Relaxed structures: P42/mnm TaO2(100) on I-42m Cu2CdSnTe4(101)

6 cells of TaO2(100) on 2 of Cu2CdSnTe4(101), with [01-2] along [11-1]; the film is strained by +2.1% and −0.7% in the plane and −1.1% along its normal. The learned potential PET-MAD placed the film on the substrate, for up to three pairs of terminations. DFT then relaxed up to 6 Å on each side of the interface, with the rest of the substrate held and the rest of the film rigid, and the same atoms of each slab alone.

The interface (8 Cd, 16 Cu, 60 O, 8 Sn, 30 Ta and 32 Te atoms), relaxed in r2SCAN+rVV10:
154
Lattice="-3.1068 6.9127 0 -9.3205 -6.9127 0 0 0 48" pbc="T T F"
Te -7.953 1.602 7.035
Te -1.74 1.602 7.035
Te -10.712 -0.625 7.861
Te -4.498 -0.625 7.861
Sn -5.81 -3.057 8.101
Sn -2.703 3.855 8.101
Cu -9.253 -5.799 8.858
Cu -6.146 1.114 8.858
Te -7.888 -3.772 9.765
Te -4.781 3.14 9.765
Cd -9.384 -1.401 10.266
Cd -3.17 -1.401 10.266
Te -7.711 0.783 10.905
Te -1.497 0.783 10.905
Cu -6.203 -4.242 11.678
Cu -3.097 2.671 11.678
Te -10.886 -2.328 12.502
Te -4.673 -2.328 12.502
Sn -6.214 -0.069 13.091
Sn -3.107 6.844 13.091
Te -7.78 -4.722 13.679
Te -4.673 2.19 13.679
Cu -9.32 -2.827 14.479
Cu -6.214 4.086 14.479
Te -7.755 -0.943 15.255
Te -1.541 -0.943 15.255
Cd -9.321 1.327 15.866
Cd -3.107 1.327 15.866
Te -10.861 -3.315 16.477
Te -4.648 -3.315 16.477
Cu -6.214 -1.431 17.254
Cu -3.107 5.482 17.254
Te -10.886 0.465 18.053
Te -4.673 0.465 18.053
Sn -9.32 -4.189 18.642
Sn -6.214 2.724 18.642
Te -7.78 -1.93 19.23
Te -4.673 4.983 19.23
Cu -9.32 -0.034 20.029
Cu -3.107 -0.034 20.029
Te -7.755 1.85 20.806
Te -1.541 1.85 20.806
Cd -6.214 -2.793 21.417
Cd -3.107 4.12 21.417
Te -10.861 -0.522 22.028
Te -4.648 -0.522 22.028
Cu -9.321 -5.551 22.804
Cu -6.214 1.362 22.804
Te -7.709 -3.709 23.569
Te -4.608 3.171 23.623
Sn -3.019 -1.45 24.091
Sn -9.146 -1.359 24.073
Te -1.626 0.845 24.899
Te -7.652 0.893 24.898
Cu -6.128 -4.052 25.543
Te -10.927 -2.462 25.932
Cu -3.53 2.542 25.941
Te -4.507 -2.188 26.286
Cd -5.3 0.615 26.51
Cd -12.114 -0.076 26.772
Cu -5.704 3.261 27.163
Cu -9.138 -3.117 27.522
Te -7.404 -4.898 27.638
Te -3.554 3.008 28.567
O -7.036 2.506 28.668
O -5.206 0.36 28.776
O -1.995 0.185 28.867
O -9.258 -1.872 29.11
O -11.825 -0.917 29.086
O -6.223 -2.611 29.246
Ta -3.658 0.438 29.92
Ta -7.926 -2.865 30.024
Ta -8.452 2.705 29.955
Ta -0.861 -0.548 30.195
Ta -5.938 1.731 30.178
Ta -10.859 -2.185 30.37
O -7.122 -4.566 30.944
O -9.592 -3.613 30.916
O -2.697 -1.122 30.937
O -7.767 1.021 30.882
O -5.203 0.121 31.244
O -9.502 -6.162 31.349
O -2.878 1.616 31.345
O -3.355 4.88 31.284
O -4.861 -2.942 31.389
O -5.37 3.035 31.441
O -7.493 -1.683 31.467
O -10.194 -0.752 31.458
Ta -10.803 1.029 32.434
Ta -1.189 2.279 32.418
Ta -3.23 -2.347 32.502
Ta -5.667 -1.32 32.488
Ta -8.425 -0.088 32.474
Ta -3.527 3.284 32.466
O -8.638 -4.294 33.475
O -6.65 0.311 33.527
O -9.15 1.511 33.529
O -4.002 -0.845 33.607
O -1.913 3.773 33.63
O -4.574 4.896 33.571
O -11.524 -0.241 33.84
O -1.677 0.88 33.828
O -6.844 3.192 33.849
O -6.352 -2.5 33.931
O -8.929 -1.427 33.867
O -4.269 2.04 33.862
Ta -8.078 -2.975 34.907
Ta -10.667 -1.823 34.907
Ta -3.418 0.481 34.907
Ta -6.007 1.633 34.907
Ta -8.596 2.785 34.907
Ta -3.936 6.242 34.907
O -7.226 -4.54 35.996
O -9.815 -3.387 35.996
O -2.565 -1.083 35.996
O -5.154 0.069 35.996
O -7.743 1.221 35.996
O -3.083 4.677 35.996
O -9.576 -6.312 36.351
O -4.916 -2.856 36.351
O -7.505 -1.704 36.351
O -10.094 -0.552 36.351
O -2.845 1.752 36.351
O -5.434 2.904 36.351
Ta -5.742 -1.229 37.342
Ta -8.331 -0.076 37.342
Ta -10.92 1.076 37.342
Ta -1.082 2.228 37.342
Ta -3.671 3.38 37.342
Ta -6.26 4.532 37.342
O -8.655 -4.25 38.449
O -3.995 -0.793 38.449
O -6.584 0.359 38.449
O -9.173 1.511 38.449
O -1.923 3.815 38.449
O -4.512 4.967 38.449
O -6.273 -2.392 38.945
O -8.862 -1.24 38.945
O -11.451 -0.088 38.945
O -1.613 1.064 38.945
O -4.202 2.216 38.945
O -6.791 3.368 38.945
Ta -8.076 -2.954 39.713
Ta -10.665 -1.802 39.713
Ta -3.416 0.503 39.713
Ta -6.005 1.655 39.713
Ta -8.594 2.807 39.713
Ta -3.934 6.263 39.713
O -6.925 -3.855 40.987
O -9.514 -2.703 40.987
O -2.264 -0.398 40.987
O -4.853 0.754 40.987
O -7.442 1.906 40.987
O -2.782 5.362 40.987

The strained slab of P42/mnm TaO2(100) alone (60 O and 30 Ta atoms), relaxed in r2SCAN+rVV10:
90
Lattice="-3.1068 6.9127 0 -9.3205 -6.9127 0 0 0 25.6" pbc="T T F"
O -4.706 1.125 6.63
O -9.325 -2.354 6.694
O -7.025 2.687 6.837
O -6.57 -3.032 6.884
O -11.699 -0.765 6.976
O -1.856 0.494 6.985
Ta -8.537 2.82 7.913
Ta -3.569 0.438 7.998
Ta -8.136 -2.952 8.112
Ta -10.6 -2.001 8.092
Ta -0.765 -0.555 8.069
Ta -5.904 1.601 8.107
O -7.223 -4.695 8.775
O -2.577 -1.235 8.765
O -5.315 -0.166 8.842
O -7.811 1.099 8.781
O -3.197 4.551 8.793
O -9.786 -3.702 8.899
O -4.889 -2.892 9.252
O -7.482 -1.669 9.348
O -10.081 -0.604 9.282
O -2.864 1.706 9.287
O -5.39 2.953 9.328
O -9.527 -6.3 9.419
Ta -3.211 -2.36 10.399
Ta -5.639 -1.326 10.443
Ta -8.384 -0.061 10.4
Ta -10.803 1.022 10.41
Ta -3.573 3.318 10.399
Ta -1.204 2.216 10.457
O -8.633 -4.277 11.38
O -3.93 -0.737 11.406
O -6.554 0.331 11.378
O -9.105 1.572 11.399
O -1.899 3.865 11.44
O -4.495 4.968 11.365
O -6.351 -2.554 11.776
O -8.892 -1.372 11.783
O -11.458 -0.215 11.794
O -1.595 0.891 11.819
O -4.265 2.11 11.8
O -6.786 3.218 11.779
Ta -8.047 -2.974 12.845
Ta -10.636 -1.822 12.845
Ta -3.387 0.483 12.845
Ta -5.976 1.635 12.845
Ta -8.565 2.787 12.845
Ta -3.905 6.243 12.845
O -7.195 -4.538 13.934
O -9.784 -3.386 13.934
O -2.534 -1.082 13.934
O -5.123 0.07 13.934
O -7.713 1.222 13.934
O -3.052 4.679 13.934
O -9.546 -6.311 14.29
O -4.885 -2.855 14.29
O -7.474 -1.703 14.29
O -10.064 -0.55 14.29
O -2.814 1.754 14.29
O -5.403 2.906 14.29
Ta -5.711 -1.227 15.281
Ta -8.3 -0.075 15.281
Ta -10.889 1.077 15.281
Ta -1.051 2.229 15.281
Ta -3.64 3.381 15.281
Ta -6.229 4.533 15.281
O -8.624 -4.248 16.387
O -3.964 -0.792 16.387
O -6.553 0.36 16.387
O -9.142 1.512 16.387
O -1.893 3.817 16.387
O -4.482 4.969 16.387
O -6.242 -2.391 16.883
O -8.831 -1.239 16.883
O -11.42 -0.087 16.883
O -1.582 1.066 16.883
O -4.171 2.218 16.883
O -6.76 3.37 16.883
Ta -8.045 -2.952 17.652
Ta -10.634 -1.8 17.652
Ta -3.385 0.504 17.652
Ta -5.974 1.656 17.652
Ta -8.563 2.808 17.652
Ta -3.903 6.264 17.652
O -6.894 -3.853 18.925
O -9.483 -2.701 18.925
O -2.233 -0.397 18.925
O -4.822 0.755 18.925
O -7.412 1.907 18.925
O -2.751 5.364 18.925

The interface (8 Cd, 16 Cu, 60 O, 8 Sn, 30 Ta and 32 Te atoms), relaxed in r2SCAN+rVV10:
154
Lattice="-3.1068 6.9127 0 -9.3205 -6.9127 0 0 0 48" pbc="T T F"
Te -10.377 0.391 6.92
Te -4.164 0.391 6.92
Cu -5.933 -1.012 7.786
Cu -2.826 5.901 7.786
Cd -8.716 -4.82 8.48
Cd -5.61 2.093 8.48
Te -7.907 -2.07 8.788
Te -4.8 4.843 8.788
Cu -9.545 -0.042 9.315
Cu -3.331 -0.042 9.315
Te -7.81 1.739 10.221
Te -1.597 1.739 10.221
Sn -6.188 -2.861 10.841
Sn -3.082 4.052 10.841
Te -10.894 -0.603 11.442
Te -4.681 -0.603 11.442
Cu -9.32 -5.62 12.224
Cu -6.214 1.293 12.224
Te -7.755 -3.736 13.001
Te -4.648 3.177 13.001
Cd -9.32 -1.465 13.612
Cd -3.107 -1.465 13.612
Te -7.755 0.805 14.223
Te -1.541 0.805 14.223
Cu -6.214 -4.223 15
Cu -3.107 2.689 15
Te -10.886 -2.328 15.799
Te -4.673 -2.328 15.799
Sn -6.214 -0.069 16.387
Sn -3.107 6.844 16.387
Te -7.78 -4.722 16.976
Te -4.673 2.19 16.976
Cu -9.32 -2.827 17.775
Cu -6.214 4.086 17.775
Te -7.755 -0.943 18.552
Te -1.541 -0.943 18.552
Cd -9.321 1.327 19.163
Cd -3.107 1.327 19.163
Te -10.861 -3.315 19.773
Te -4.648 -3.315 19.773
Cu -6.214 -1.431 20.55
Cu -3.107 5.482 20.55
Te -10.886 0.465 21.35
Te -4.673 0.465 21.35
Sn -9.32 -4.189 21.938
Sn -6.214 2.724 21.938
Te -7.78 -1.93 22.526
Te -4.673 4.983 22.526
Cu -9.336 -0.061 23.306
Cu -3.137 -0.056 23.352
Te -7.816 1.843 24.043
Te -1.595 1.947 24.069
Cd -2.836 4.486 24.629
Cd -6.441 -2.916 24.83
Te -4.772 -0.705 25.237
Te -10.736 -0.144 25.502
Cu -6.098 1.382 25.85
Cu -9.397 -5.298 26.12
Te -4.25 2.985 26.502
Sn -3.14 -2.131 27.038
Te -8.222 -3.183 27.171
Te -7.676 2.335 27.839
Te -1.646 0.201 27.88
Sn -10.049 -1.205 28.056
O -5.46 -0.383 28.831
O -7.734 -5.589 29.248
O -10.423 -4.154 29.291
O -8.531 -0.115 29.285
O -3.574 4.013 29.275
O -3.258 -2.035 29.359
Ta -8.651 -4.156 29.993
Ta -6.681 0.499 30.129
Ta -4.629 5.363 30.076
Ta -9.119 1.531 30.193
Ta -4.25 -0.587 30.288
Ta -2.018 4.011 30.349
O -6.968 -3.642 30.951
O -4.911 1.143 31.035
O -9.505 -2.467 31.053
O -2.873 5.709 31.081
O -2.431 -0.122 31.197
O -7.508 2.069 31.258
O -9.325 -5.282 31.482
O -7.213 -0.767 31.47
O -5.171 3.997 31.53
O -4.765 -1.918 31.561
O -9.845 0.388 31.631
O -2.598 2.734 31.643
Ta -6.517 -2.328 32.61
Ta -8.936 -1.214 32.602
Ta -11.673 0.067 32.624
Ta -1.668 1.118 32.628
Ta -4.445 2.377 32.613
Ta -6.834 3.423 32.595
O -5.6 -3.913 33.606
O -8.223 -2.876 33.583
O -10.758 -1.612 33.57
O -0.931 -0.499 33.648
O -3.538 0.733 33.617
O -6.093 1.842 33.675
O -7.906 -5.665 34.036
O -3.303 -2.175 34.025
O -5.874 -1.052 33.977
O -8.418 0.097 33.992
O -1.229 2.413 34.046
O -3.745 3.594 34.002
Ta -8.765 -4.046 35.042
Ta -4.105 -0.589 35.042
Ta -6.694 0.563 35.042
Ta -9.283 1.715 35.042
Ta -2.033 4.019 35.042
Ta -4.622 5.171 35.042
O -7.029 -3.633 36.131
O -9.618 -2.481 36.131
O -2.368 -0.177 36.131
O -4.957 0.975 36.131
O -7.546 2.127 36.131
O -2.886 5.584 36.131
O -9.338 -5.317 36.486
O -4.678 -1.861 36.486
O -7.267 -0.708 36.486
O -9.856 0.444 36.486
O -2.606 2.748 36.486
O -5.195 3.9 36.486
Ta -6.441 -2.336 37.477
Ta -9.03 -1.184 37.477
Ta -11.619 -0.032 37.477
Ta -1.781 1.12 37.477
Ta -4.37 2.273 37.477
Ta -6.959 3.425 37.477
O -5.599 -3.923 38.584
O -8.188 -2.771 38.584
O -10.777 -1.619 38.584
O -0.939 -0.467 38.584
O -3.528 0.685 38.584
O -6.117 1.837 38.584
O -7.981 -5.781 39.08
O -3.321 -2.324 39.08
O -5.91 -1.172 39.08
O -8.499 -0.02 39.08
O -1.25 2.284 39.08
O -3.839 3.436 39.08
Ta -8.767 -4.067 39.848
Ta -4.107 -0.611 39.848
Ta -6.696 0.541 39.848
Ta -9.285 1.694 39.848
Ta -2.036 3.998 39.848
Ta -4.625 5.15 39.848
O -7.33 -4.318 41.122
O -9.919 -3.166 41.122
O -2.669 -0.862 41.122
O -5.258 0.29 41.122
O -7.847 1.442 41.122
O -3.187 4.899 41.122
